Relaxed crystal structures

Mn2Co3Si (Cmmm), relaxed in r2SCAN:
{"group": "Cmmm", "cell": {"a": 3.972, "b": 11.975, "c": 5.627}, "sites": [["Mn", "2a", 0, 0, 0], ["Mn", "2d", 0, 0, 0.5], ["Mn", "4i", 0, 0.3335, 0], ["Co", "4l", 0, 0.5, 0.255], ["Co", "8n", 0, 0.17, 0.2619], ["Si", "4j", 0, 0.3383, 0.5]]}

Co2FeSi (Fm-3m), relaxed in OFR2:
{"group": "Fm-3m", "cell": {"a": 5.569}, "sites": [["Co", "8c", 0.25, 0.25, 0.25], ["Fe", "4a", 0, 0, 0], ["Si", "4b", 0.5, 0.5, 0.5]]}

Co2Si (Pnma), relaxed in r2SCAN:
{"group": "Pnma", "cell": {"a": 4.853, "b": 3.705, "c": 6.966}, "sites": [["Co", "4c", 0.0353, 0.25, 0.2211], ["Co", "4c", 0.1726, 0.25, 0.5633], ["Si", "4c", 0.201, 0.25, 0.8961]]}

HfCoSi (Pnma), relaxed in r2SCAN:
{"group": "Pnma", "cell": {"a": 6.351, "b": 3.86, "c": 7.017}, "sites": [["Hf", "4c", 0.0041, 0.25, 0.1941], ["Co", "4c", 0.1508, 0.25, 0.5649], ["Si", "4c", 0.2834, 0.25, 0.8924]]}

Mn2Co3Si (P-3m1), relaxed in r2SCAN:
{"group": "P-3m1", "cell": {"a": 3.966, "c": 4.876}, "sites": [["Si", "1a", 0, 0, 0], ["Co", "1b", 0, 0, 0.5], ["Co", "2d", "1/3", "2/3", 0.1645], ["Mn", "2d", "1/3", "2/3", 0.6699]]}
